Relaxed point defects in Al2SbP (I-42d)

Each is one defect in a periodic cell, named by the atoms that it adds and removes. Nearby atoms may have rearranged, and its site needn't be the most stable one. Unless it was free, the lattice is the bulk crystal's, which may come from another functional.

One interstitial P atom (Al24P13Sb12, charge +3), relaxed in r2SCAN:
49
Lattice="2.9139 -8.7416 -5.7855 2.9139 8.7416 -5.7855 8.7416 -2.9139 5.7855" pbc="T T T"
Sb 5.816 -2.974 -8.709
P 8.689 -0.063 -8.667
Al 7.185 -1.266 -7.27
Al 4.402 1.251 -7.25
Al 4.385 -4.583 -7.211
Sb 8.753 -2.898 -5.768
P 5.823 -0.002 -5.8
Sb 2.914 8.716 -5.779
P 5.839 -5.809 -5.709
P 8.748 -5.789 -5.536
Al 4.547 -1.401 -4.36
Al 7.106 1.441 -4.41
Al 4.608 4.362 -4.373
Al 4.568 -7.321 -4.308
Al 12.899 -4.37 -4.318
Al 6.917 -4.22 -4.278
Al 10.477 -1.44 -4.312
Sb 2.915 -5.799 -2.921
Sb 8.68 -5.804 -2.856
P 11.695 -2.896 -2.907
Sb 2.882 0.007 -2.883
Sb 8.759 0.013 -2.933
P 5.886 2.909 -2.944
P 5.758 -2.801 -2.841
Al 4.345 -4.134 -1.453
Al 10.257 -4.057 -1.451
Al 7.341 -1.644 -1.479
Al 4.368 1.687 -1.516
Al 10.213 1.669 -1.485
Al 7.356 4.166 -1.548
Al 10.209 -10.001 -1.41
Al 7.202 -7.628 -1.43
Al 1.446 -1.691 -1.439
Sb 5.868 -5.797 -0.066
P 8.743 -8.748 -0.022
Sb 11.624 -5.827 -0.014
P 2.911 -2.914 -0.011
P 8.744 -2.896 -0.022
Sb 5.814 -0.021 0.041
Sb 11.666 0.005 -0.026
P 8.72 2.876 0.04
Al 9.945 -7.276 1.443
Al 7.537 -4.373 1.416
Al 9.998 -1.452 1.422
Al 4.09 -1.494 1.474
Al 7.607 1.332 1.507
Sb 5.88 -2.877 2.849
P 8.737 -5.806 2.883
P 8.79 -0.062 2.959

One interstitial P atom (Al24P13Sb12, charge -1), loosely relaxed in r2SCAN:
49
Lattice="2.9139 -8.7416 -5.7855 2.9139 8.7416 -5.7855 8.7416 -2.9139 5.7855" pbc="T T T"
Sb 5.815 -2.882 -8.66
Al 4.118 1.421 -7.529
Al 7.245 -1.105 -7.285
Al 4.36 -4.568 -7.227
P 6.056 0.783 -6.541
Sb 8.713 -2.923 -5.917
P 5.81 -5.811 -5.794
Sb 14.547 -2.92 -5.755
P 5.835 5.798 -5.751
Sb 8.785 2.824 -5.679
Sb 2.927 2.94 -5.73
P 6.231 -0.764 -4.977
Al 7.039 -4.318 -4.367
Al 10.331 -1.441 -4.445
Al 4.596 -7.28 -4.34
Al 12.86 -4.375 -4.335
Al 7.079 1.311 -4.264
Al 4.621 4.362 -4.281
Al 4.383 -1.671 -4.051
P 5.889 -8.754 -2.973
Sb 2.889 -5.705 -3.032
P 11.518 -2.912 -3.028
Sb 8.722 -5.799 -2.926
P 5.857 2.865 -2.898
Sb 2.826 0.03 -2.809
Sb 8.862 -0.002 -2.786
P 5.793 -3.07 -2.738
Al 10.201 -9.981 -1.452
Al 7.278 -7.501 -1.487
Al 10.15 -4.093 -1.486
Al 7.293 -1.695 -1.464
Al 1.44 -1.703 -1.381
Al 4.369 1.703 -1.44
Al 10.262 1.691 -1.379
Al 7.315 4.107 -1.448
Al 4.357 -4.298 -1.321
P 8.726 -8.738 -0.05
Sb 11.601 -5.773 -0.065
P 8.736 -2.905 0.015
Sb 5.848 0.007 -0.041
P 8.758 2.898 -0.002
Al 9.925 -7.213 1.35
Al 4.205 -1.467 1.414
Al 9.954 -1.441 1.449
Al 7.501 1.469 1.44
Al 7.54 -4.381 1.455
P 8.761 -5.823 2.913
Sb 5.851 -2.933 2.886
P 8.731 0.018 2.894

One interstitial P atom (Al24P13Sb12, charge -3), loosely relaxed in r2SCAN:
49
Lattice="2.9139 -8.7416 -5.7855 2.9139 8.7416 -5.7855 8.7416 -2.9139 5.7855" pbc="T T T"
Sb 5.767 -0.169 -11.408
Sb 5.982 -2.848 -8.528
Al 4.331 -4.648 -7.358
Al 4.64 0.956 -7.426
Al 7.419 -1.148 -7.156
Sb 3.196 2.661 -6.198
P 5.849 -5.833 -5.843
Sb 2.917 -2.942 -5.769
Sb 8.752 -2.848 -5.723
P 5.935 -0.038 -5.727
P 11.608 -0.004 -5.632
Al 4.424 4.33 -4.506
Al 4.652 -7.32 -4.416
Al 12.763 -4.822 -4.358
Al 7.074 -4.393 -4.342
Al 4.581 -1.442 -4.32
Al 7.101 1.479 -4.294
Al 10.448 -1.505 -4.182
Sb 2.864 0.098 -2.969
P 5.723 2.955 -3.041
P 5.905 -8.679 -2.879
Sb 3.02 -5.87 -2.948
Sb 8.825 -5.819 -2.896
P 11.74 -3.099 -2.936
P 5.824 -2.926 -2.882
Sb 8.749 0.011 -2.789
P 11.6 2.903 -2.784
Al 7.049 4.348 -1.678
Al 1.453 -1.612 -1.461
Al 4.392 1.706 -1.512
Al 7.371 -7.475 -1.414
Al 4.374 -4.149 -1.422
Al 10.214 -4.103 -1.382
Al 7.265 -1.682 -1.402
Al 10.109 -10.109 -1.181
Al 10.093 1.703 -1.18
P 8.38 3.142 -0.302
Sb 5.883 -5.793 0.033
P 2.909 -2.878 -0.02
Sb 5.858 0.09 -0.014
P 8.778 -2.825 0.06
P 10.051 1.315 1.199
Al 4.172 -1.376 1.391
Al 9.985 -1.099 1.384
Al 7.718 1.473 1.424
Al 7.552 -4.308 1.521
Al 9.964 -7.27 1.56
Sb 5.8 -2.821 2.863
P 8.524 -0.183 3.154

One interstitial P atom (Al24P13Sb12, charge +2, atomic moments summing to 0.5 μB), relaxed in r2SCAN:
49
Lattice="2.9139 -8.7416 -5.7855 2.9139 8.7416 -5.7855 8.7416 -2.9139 5.7855" pbc="T T T"
Sb 5.855 -2.942 -8.69
P 8.659 -0.025 -8.675
Al 4.325 -4.553 -7.272
Al 7.25 -1.271 -7.205
Al 4.397 1.226 -7.242
P 5.724 -5.756 -5.777
Sb 8.753 -2.922 -5.754
P 5.834 0.003 -5.788
P 11.646 -0.012 -5.784
Sb 2.949 2.899 -5.81
P 5.804 5.826 -5.793
P 8.827 -6.392 -5.178
Al 6.897 -4.219 -4.353
Al 4.537 -1.378 -4.359
Al 7.061 1.459 -4.355
Al 4.559 -7.253 -4.335
Al 13.008 -4.315 -4.332
Al 10.437 -1.461 -4.329
Al 4.615 4.348 -4.345
Sb 2.902 -5.798 -2.898
P 11.686 -2.917 -2.925
P 5.747 -2.781 -2.858
Sb 2.894 0.063 -2.879
Sb 8.797 0.068 -2.918
P 5.864 2.908 -2.891
Sb 8.718 5.781 -2.877
Sb 8.453 -5.772 -2.751
Al 10.131 -9.991 -1.465
Al 4.347 -4.118 -1.452
Al 10.235 -4.089 -1.477
Al 1.468 -1.649 -1.453
Al 7.377 -1.635 -1.527
Al 10.372 1.697 -1.537
Al 4.302 1.816 -1.454
Al 7.162 -7.644 -1.373
Al 7.284 4.082 -1.376
P 9.013 2.988 -0.11
Sb 5.82 -5.799 -0.021
Sb 11.632 -5.802 -0.042
P 8.726 -2.898 -0.041
Sb 5.651 -0.123 -0.022
Sb 0.024 0.056 -0.044
Al 7.949 1.418 1.243
Al 9.993 -7.273 1.404
Al 7.508 -4.355 1.423
Al 9.98 -1.444 1.404
Al 4.042 -1.551 1.56
P 8.822 -5.772 2.812
P 8.712 -0.033 2.88

One interstitial P atom (Al24P13Sb12, charge -2, atomic moments summing to 0.2 μB), loosely relaxed in r2SCAN:
49
Lattice="2.9139 -8.7416 -5.7855 2.9139 8.7416 -5.7855 8.7416 -2.9139 5.7855" pbc="T T T"
Sb 5.815 -0.017 -11.47
Sb 5.787 -2.978 -8.711
Al 4.565 0.969 -7.356
Al 7.238 -1.235 -7.273
Al 4.328 -4.663 -7.209
Sb 3.55 3.142 -6.385
P 5.867 -5.824 -5.784
Sb 8.693 -2.862 -5.778
Sb 8.715 2.933 -5.766
Sb 2.906 -2.937 -5.739
P 5.876 -0.078 -5.727
P 11.558 0.04 -5.64
Al 4.683 4.464 -4.435
Al 4.654 -7.282 -4.346
Al 7.104 -4.396 -4.3
Al 12.831 -4.41 -4.331
Al 4.584 -1.472 -4.289
Al 7.06 1.458 -4.308
Al 10.357 -1.454 -4.245
P 5.803 2.964 -2.955
P 5.836 -8.709 -2.855
Sb 8.834 -5.901 -2.946
Sb 2.973 -5.833 -2.918
P 11.619 -2.966 -2.879
P 5.834 -2.933 -2.875
Sb 2.897 0.067 -2.925
Sb 8.719 0.02 -2.82
P 11.576 2.97 -2.832
Al 4.399 1.728 -1.477
Al 7.179 4.271 -1.515
Al 7.307 -7.463 -1.423
Al 10.172 -4.198 -1.417
Al 4.362 -4.11 -1.413
Al 7.256 -1.674 -1.416
Al 1.438 -1.614 -1.446
Al 10.101 1.721 -1.311
Al 10.049 -10.022 -1.209
P 8.617 3.128 -0.109
P 8.691 -2.96 -0.001
P 2.997 -2.743 -0.003
Sb 5.912 0.112 -0.009
P 10.225 0.575 0.855
Al 4.225 -1.293 1.444
Al 7.846 1.387 1.375
Al 7.464 -4.344 1.488
Al 9.929 -7.246 1.559
Al 9.722 -1.503 1.584
Sb 5.789 -2.832 2.897
P 8.554 -0.122 3.17

One interstitial Sb atom (Al24P12Sb13, charge +1), loosely relaxed in r2SCAN:
49
Lattice="2.9139 -8.7416 -5.7855 2.9139 8.7416 -5.7855 8.7416 -2.9139 5.7855" pbc="T T T"
Sb 5.768 -3.018 -8.671
P 8.861 -0.165 -8.606
Sb 5.332 3.057 -8.279
Al 7.187 -1.286 -7.28
Al 4.318 -4.734 -7.145
Al 4.152 1.05 -7.093
P 6.284 -5.701 -6.095
Sb 8.802 -2.865 -5.867
P 5.787 -0.069 -5.799
P 5.803 5.78 -5.83
P 11.683 -0.027 -5.725
Sb 3.399 -6.531 -4.876
Al 7.118 1.399 -4.457
Al 5.787 -7.224 -4.395
Al 7.201 -4.309 -4.391
Al 4.56 4.33 -4.384
Al 12.752 -4.529 -4.272
Al 4.561 -1.512 -4.349
Al 10.419 -1.468 -4.332
P 5.951 2.908 -3.077
P 5.802 -3.002 -2.957
Sb 8.722 -5.929 -2.929
P 11.554 -3.007 -2.892
Sb 2.911 -0.011 -2.913
Sb 8.715 -0.04 -2.916
P 11.533 3.004 -2.867
Al 4.594 1.628 -1.682
Al 10.126 -10.018 -1.465
Al 4.374 -4.199 -1.463
Al 7.263 -1.762 -1.499
Al 1.481 -1.697 -1.469
Al 10.142 1.657 -1.456
Al 7.281 4.123 -1.505
Al 7.35 -7.616 -1.412
Al 10.118 -4.219 -1.432
Sb 5.862 -5.898 -0.101
Sb 5.812 -0.073 -0.068
Sb 11.391 5.577 -0.091
Sb 11.613 -5.866 0.008
P 8.693 -2.957 -0.018
P 8.653 2.838 -0.024
Sb 11.53 -0.045 0.054
Al 7.427 -4.371 1.409
Al 4.137 -1.547 1.39
Al 7.485 1.352 1.413
Al 9.827 -7.188 1.51
Al 9.884 -1.515 1.476
Sb 5.789 -2.926 2.837
P 8.695 -0.063 2.915

One interstitial Sb atom (Al24P12Sb13, charge +3), loosely relaxed in r2SCAN:
49
Lattice="2.9139 -8.7416 -5.7855 2.9139 8.7416 -5.7855 8.7416 -2.9139 5.7855" pbc="T T T"
Sb 5.783 -2.888 -8.518
Al 4.444 1.234 -7.257
Al 4.295 -4.683 -7.166
Al 7.375 -1.163 -7.203
Sb 2.929 -8.613 -5.783
P 5.84 -5.821 -5.774
Sb 2.928 -2.886 -5.801
Sb 8.739 -2.938 -5.793
P 5.849 -0.001 -5.809
Sb 2.907 2.836 -5.773
P 5.813 5.822 -5.749
Sb 2.931 5.862 -5.646
Al 4.645 -1.472 -4.374
Al 10.396 -1.434 -4.379
Al 7.071 1.46 -4.379
Al 4.662 -7.246 -4.284
Al 7.051 -4.356 -4.316
Al 12.753 -4.201 -4.207
Al 4.706 4.227 -4.187
Sb 8.643 -0.09 -2.96
Sb 3.038 0.121 -3
P 5.863 -8.722 -2.888
Sb 2.922 -5.817 -2.909
Sb 8.748 -5.801 -2.895
P 5.805 -2.91 -2.883
Sb 8.739 5.809 -2.902
P 11.567 -2.799 -2.809
P 5.924 2.834 -2.796
Al 1.621 -1.517 -1.634
Al 10.1 1.557 -1.637
Al 10.102 -9.943 -1.486
Al 4.365 -4.164 -1.461
Al 7.304 -7.477 -1.448
Al 10.163 -4.14 -1.419
Al 7.244 -1.717 -1.414
Al 4.402 1.685 -1.374
Al 7.335 4.174 -1.42
P 8.725 -8.723 0.003
Sb 5.829 -5.818 -0.009
P 8.726 -2.911 0.012
Sb 5.839 -0.014 0.02
P 8.773 2.917 0.051
Al 10.009 -7.297 1.408
Al 7.499 -4.363 1.433
Al 9.901 -1.465 1.47
Al 4.161 -1.436 1.481
Al 7.494 1.447 1.487
P 8.79 -5.813 2.859
P 8.713 -0.018 2.913

One interstitial Sb atom (Al24P12Sb13, charge -1), loosely relaxed in r2SCAN:
49
Lattice="2.9139 -8.7416 -5.7855 2.9139 8.7416 -5.7855 8.7416 -2.9139 5.7855" pbc="T T T"
Sb 5.826 -2.927 -8.714
P 8.655 -0.034 -8.73
Al 4.326 -4.545 -7.276
Al 7.256 -1.262 -7.25
Al 4.427 1.288 -7.282
P 5.702 -5.799 -5.842
Sb 8.754 -2.938 -5.82
P 5.821 0.015 -5.818
Sb 2.949 2.924 -5.802
Sb 8.65 2.886 -5.764
Al 10.451 -1.399 -4.46
Al 4.535 -7.282 -4.379
Al 12.926 -4.383 -4.397
Al 6.947 -4.324 -4.424
Al 4.501 -1.342 -4.367
Al 7.002 1.441 -4.285
Al 4.629 4.363 -4.337
Sb 8.379 -6.795 -4.111
Sb 2.901 -5.767 -2.963
P 5.681 -2.86 -3.043
P 11.753 -2.822 -3.01
Sb 8.758 -0.067 -2.945
Sb 2.966 0.085 -2.799
P 5.798 2.886 -2.834
Sb 8.225 -4.896 -2.093
Al 7.49 -2.09 -1.69
Al 7.246 -7.455 -1.616
Al 10.159 -9.953 -1.527
Al 4.353 -4.111 -1.485
Al 1.464 -1.669 -1.495
Al 10.266 1.651 -1.547
Al 7.298 4.128 -1.476
Al 10.44 -3.886 -1.365
Al 4.472 1.693 -1.22
Sb 6.024 -0.351 -0.299
P 8.724 -8.659 -0.14
Sb 11.68 -5.767 -0.064
P 8.841 2.896 -0.119
P 2.897 -2.907 -0.026
P 8.891 -2.819 0.141
Al 7.801 1.153 1.088
Al 9.977 -7.237 1.33
Al 7.531 -4.359 1.38
Al 4.18 -1.423 1.37
Al 10.063 -1.375 1.576
P 8.771 -5.821 2.812
Sb 5.814 -2.918 2.839
P 8.75 0.026 2.896
Sb 8.711 -2.899 5.703

One interstitial Sb atom (Al24P12Sb13, charge -3), loosely relaxed in r2SCAN:
49
Lattice="2.9139 -8.7416 -5.7855 2.9139 8.7416 -5.7855 8.7416 -2.9139 5.7855" pbc="T T T"
Sb 5.833 2.786 -8.744
Sb 5.617 -1.84 -7.743
Al 4.537 0.751 -7.489
Al 4.378 -4.472 -7.422
Al 7.84 -0.645 -6.779
Sb 3.093 2.554 -6.058
P 5.787 -5.753 -5.93
Sb 8.736 -2.982 -5.848
P 11.662 -0.055 -5.807
P 5.848 0.15 -5.557
Al 4.853 4.044 -4.684
Al 4.615 -7.282 -4.529
Al 7.081 -4.422 -4.404
Al 4.584 -1.456 -4.383
Al 10.294 -1.434 -4.431
Al 12.771 -4.381 -4.328
Al 7.132 1.548 -4.203
Sb 2.568 5.007 -4.002
P 5.886 -8.688 -3.155
P 5.851 -2.935 -2.981
P 11.444 -2.929 -3.009
Sb 2.859 -0.044 -2.894
P 5.809 2.926 -2.868
P 11.599 2.855 -2.872
Sb 8.682 5.823 -2.941
Sb 8.627 -5.918 -2.839
Sb 8.797 0.041 -2.847
Al 4.398 -4.198 -1.573
Al 10.152 -10.018 -1.49
Al 10.115 -4.182 -1.491
Al 7.301 -1.684 -1.51
Al 4.314 1.681 -1.498
Al 7.245 4.135 -1.479
Al 7.101 -7.681 -1.353
Al 1.396 -1.728 -1.45
Al 10.277 1.648 -1.236
P 2.966 -2.971 -0.146
Sb 5.816 -0.014 -0.1
Sb 11.578 -5.863 -0.002
Sb 5.819 -5.783 -0.013
P 8.706 -2.928 -0.016
P 8.615 2.9 -0.049
Sb 11.581 5.771 -0.036
Al 4.134 -1.466 1.313
Al 9.995 -1.448 1.385
Al 7.418 1.452 1.434
Al 9.925 -7.339 1.471
Al 7.501 -4.379 1.46
P 8.671 -0.035 2.848

One interstitial Sb atom (Al24P12Sb13, charge +2, atomic moments summing to 0.5 μB), loosely relaxed in r2SCAN:
49
Lattice="2.9139 -8.7416 -5.7855 2.9139 8.7416 -5.7855 8.7416 -2.9139 5.7855" pbc="T T T"
Sb 5.761 -2.99 -8.687
P 8.826 -0.164 -8.583
Sb 5.521 2.95 -8.417
Al 7.159 -1.28 -7.255
Al 4.247 -4.659 -7.209
Al 4.193 1.066 -7.145
P 6.213 -5.573 -6.093
Sb 8.791 -2.86 -5.855
P 5.761 -0.064 -5.784
P 5.806 5.755 -5.828
P 11.701 -0.06 -5.706
Sb 3.688 -6.62 -5.029
Al 6.364 -7.27 -4.408
Al 7.165 -4.231 -4.354
Al 4.512 -1.491 -4.352
Al 7.072 1.406 -4.428
Al 4.542 4.333 -4.386
Al 12.732 -4.514 -4.265
Al 10.398 -1.469 -4.31
P 5.906 2.924 -3.041
Sb 8.658 -5.949 -2.921
P 5.75 -2.962 -2.931
P 11.528 -3.009 -2.882
Sb 2.85 -0.005 -2.913
Sb 8.675 -0.033 -2.895
P 11.565 2.932 -2.871
Sb 8.726 5.779 -2.926
Al 4.481 1.667 -1.687
Al 10.145 -10.019 -1.469
Al 1.472 -1.743 -1.477
Al 7.202 -1.729 -1.486
Al 10.131 1.651 -1.455
Al 7.265 4.122 -1.487
Al 7.323 -7.667 -1.353
Al 4.386 -4.219 -1.439
Al 10.065 -4.178 -1.419
Sb 5.857 -5.913 -0.059
Sb 11.406 5.549 -0.105
Sb 11.559 -5.848 -0.003
P 8.628 -2.931 -0.011
Sb 5.702 -0.007 -0.014
Sb 11.565 -0.035 0
P 8.65 2.845 -0.023
Al 7.452 -4.412 1.431
Al 9.887 -1.491 1.425
Al 7.466 1.381 1.408
Al 9.876 -7.245 1.51
Al 4.101 -1.611 1.463
P 8.678 -0.052 2.87

One interstitial Sb atom (Al24P12Sb13, charge -2, atomic moments summing to 0.2 μB), loosely relaxed in r2SCAN:
49
Lattice="2.9139 -8.7416 -5.7855 2.9139 8.7416 -5.7855 8.7416 -2.9139 5.7855" pbc="T T T"
Sb 5.817 2.808 -8.708
Sb 5.406 -1.949 -7.782
Al 4.553 0.771 -7.45
Al 4.331 -4.554 -7.405
Al 7.598 -0.885 -7.038
Sb 3.079 2.534 -6.056
P 5.785 -5.772 -5.908
Sb 8.756 -2.891 -5.843
P 11.633 -0.024 -5.811
P 5.952 0.11 -5.598
Al 4.849 4.039 -4.687
Al 4.607 -7.26 -4.452
Al 7.051 -4.353 -4.444
Al 12.763 -4.387 -4.37
Al 4.601 -1.458 -4.41
Al 10.317 -1.391 -4.365
Al 7.133 1.548 -4.185
Sb 2.53 4.915 -4.046
P 5.92 -8.659 -3.019
P 5.836 -2.927 -2.969
P 11.488 -2.901 -3.024
Sb 8.715 -5.793 -2.946
Sb 2.878 -0.036 -2.922
P 5.794 2.926 -2.868
Sb 8.709 5.784 -2.928
Sb 8.786 0.062 -2.801
P 11.61 2.864 -2.847
Al 10.144 -10.043 -1.456
Al 7.321 -7.489 -1.478
Al 4.405 -4.2 -1.543
Al 10.166 -4.139 -1.474
Al 1.437 -1.719 -1.457
Al 7.278 -1.683 -1.494
Al 4.308 1.677 -1.497
Al 7.217 4.156 -1.479
Al 10.289 1.668 -1.225
P 2.981 -2.956 -0.108
Sb 5.79 -0.01 -0.075
P 8.6 2.912 -0.067
Sb 11.556 -5.885 0.018
Sb 5.846 -5.834 -0.016
P 8.701 -2.929 -0.025
Sb 11.627 5.77 -0.005
Al 7.527 -4.406 1.446
Al 4.159 -1.481 1.386
Al 9.981 -1.459 1.39
Al 7.444 1.444 1.414
Al 9.907 -7.33 1.496
P 8.633 -0.067 2.854

One interstitial Al atom (Al25P12Sb12, charge +3), loosely relaxed in r2SCAN:
49
Lattice="2.9139 -8.7416 -5.7855 2.9139 8.7416 -5.7855 8.7416 -2.9139 5.7855" pbc="T T T"
Sb 5.904 -2.888 -8.622
Al 4.491 1.15 -7.333
Al 4.377 -4.599 -7.122
Al 7.417 -1.127 -7.126
Sb 2.981 2.923 -5.867
P 5.847 -5.842 -5.772
Sb 8.767 -2.938 -5.765
P 5.841 0.003 -5.772
Al 12.924 -4.256 -4.354
Al 10.446 -1.429 -4.359
Al 7.084 1.486 -4.351
Al 4.688 4.387 -4.355
Al 4.599 -7.267 -4.315
Al 7.039 -4.356 -4.333
Al 4.607 -1.461 -4.341
P 5.844 -8.729 -2.904
Sb 2.923 -5.789 -2.896
Sb 8.707 -5.787 -2.87
P 5.825 -2.903 -2.906
P 11.652 -2.897 -2.898
Sb 2.939 0.017 -2.912
Sb 8.738 -0.005 -2.92
P 5.839 2.905 -2.89
Al 10.223 1.701 -1.597
Al 10.215 -4.147 -1.461
Al 1.485 -1.671 -1.477
Al 7.293 -1.69 -1.482
Al 4.367 1.691 -1.453
Al 7.275 4.201 -1.514
Al 10.16 -9.988 -1.406
Al 7.281 -7.493 -1.442
Al 4.391 -4.127 -1.445
P 8.741 -2.922 -0.054
Sb 5.796 -0.042 -0.06
P 8.746 -8.715 -0.014
Sb 5.828 -5.814 -0.014
Sb 11.656 -5.806 -0.005
P 2.927 -2.89 -0.021
Sb 0.057 0.028 -0.037
P 8.797 2.887 0.037
Al 9.984 -7.276 1.43
Al 7.527 -4.371 1.401
Al 9.986 -1.553 1.4
Al 4.142 -1.459 1.449
Al 7.303 1.464 1.422
Al 10.156 1.463 1.453
P 8.779 -5.787 2.847
P 8.777 0.028 2.819
Sb 5.873 -2.903 2.858

Al in place of one P atom (Al25P11Sb12, charge -2), relaxed in r2SCAN:
48
Lattice="2.9139 -8.7416 -5.7855 2.9139 8.7416 -5.7855 8.7416 -2.9139 5.7855" pbc="T T T"
Sb 5.826 -2.913 -8.701
Sb 5.796 2.919 -8.697
Al 7.344 -1.198 -7.319
Al 4.275 1.204 -7.298
Al 4.369 -4.563 -7.222
P 5.811 -5.831 -5.781
Sb 8.709 -2.924 -5.833
Sb 14.552 -2.923 -5.778
Al 5.818 -0.001 -5.819
P 11.625 -0.017 -5.808
P 5.841 5.808 -5.781
Sb 8.777 2.892 -5.718
Al 10.331 -1.446 -4.394
Al 4.582 -7.285 -4.332
Al 7.056 -4.366 -4.34
Al 12.862 -4.361 -4.319
Al 4.633 -1.524 -4.285
Al 7.015 1.494 -4.271
Al 4.582 4.359 -4.334
P 5.908 -8.751 -2.99
P 11.557 -2.889 -2.987
Sb 8.745 -5.826 -2.891
Sb 2.911 -0.018 -2.868
Sb 8.757 0.031 -2.872
P 11.664 2.909 -2.881
P 5.829 -2.998 -2.814
P 5.827 2.983 -2.825
Al 7.266 -7.509 -1.459
Al 10.219 -4.129 -1.457
Al 7.326 -1.7 -1.47
Al 4.365 1.697 -1.452
Al 10.197 -9.975 -1.449
Al 4.377 -4.228 -1.403
Al 1.461 -1.682 -1.427
Al 10.199 1.693 -1.417
Al 7.29 4.169 -1.398
Sb 11.625 -5.826 0.013
P 8.783 -2.893 0.007
Sb 5.872 0.003 -0.048
Sb 11.659 0.03 -0.029
P 8.74 2.921 0.012
Al 9.955 -7.289 1.412
Al 7.558 -4.367 1.432
Al 4.211 -1.463 1.391
Al 10.023 -1.435 1.449
Al 7.514 1.455 1.45
Sb 5.85 -2.925 2.885
P 8.751 0.001 2.897

Al in place of one P atom (Al25P11Sb12, charge -1, atomic moments summing to 0.4 μB), relaxed in r2SCAN:
48
Lattice="2.9139 -8.7416 -5.7855 2.9139 8.7416 -5.7855 8.7416 -2.9139 5.7855" pbc="T T T"
Sb 5.798 -2.939 -8.742
Al 7.263 -1.175 -7.427
Al 4.36 1.178 -7.417
Al 4.359 -4.57 -7.226
P 5.828 -5.812 -5.804
Sb 14.549 -2.916 -5.784
Sb 8.65 -2.846 -5.827
P 11.631 -0.014 -5.813
Sb 2.988 2.863 -5.81
P 5.838 5.807 -5.768
Al 5.817 -0.003 -5.689
Sb 8.798 2.905 -5.722
Al 4.598 -7.267 -4.378
Al 12.854 -4.374 -4.36
Al 10.345 -1.432 -4.389
Al 7.045 -4.355 -4.34
Al 4.609 4.344 -4.334
Al 4.559 -1.564 -4.24
Al 7.092 1.535 -4.227
P 5.885 -8.72 -2.991
P 11.566 -2.92 -2.994
Sb 2.923 -5.804 -2.941
Sb 8.743 -5.817 -2.904
P 11.664 2.902 -2.868
P 5.822 -2.998 -2.805
Sb 2.894 -0.021 -2.837
Sb 8.775 0.01 -2.838
P 5.84 2.989 -2.813
Al 10.206 -9.965 -1.46
Al 7.273 -7.499 -1.46
Al 10.204 -4.134 -1.45
Al 4.375 1.694 -1.452
Al 4.381 -4.218 -1.383
Al 1.453 -1.693 -1.409
Al 7.309 -1.704 -1.449
Al 10.229 1.663 -1.406
Al 7.274 4.207 -1.392
Sb 11.607 -5.843 0.008
P 8.776 -2.899 0.015
Sb 5.857 0.003 -0.036
P 8.73 2.909 -0.007
Al 9.937 -7.29 1.418
Al 4.198 -1.461 1.404
Al 7.508 1.456 1.446
Al 7.557 -4.362 1.455
Al 10.025 -1.455 1.454
Sb 5.844 -2.913 2.894
P 8.758 0.004 2.88
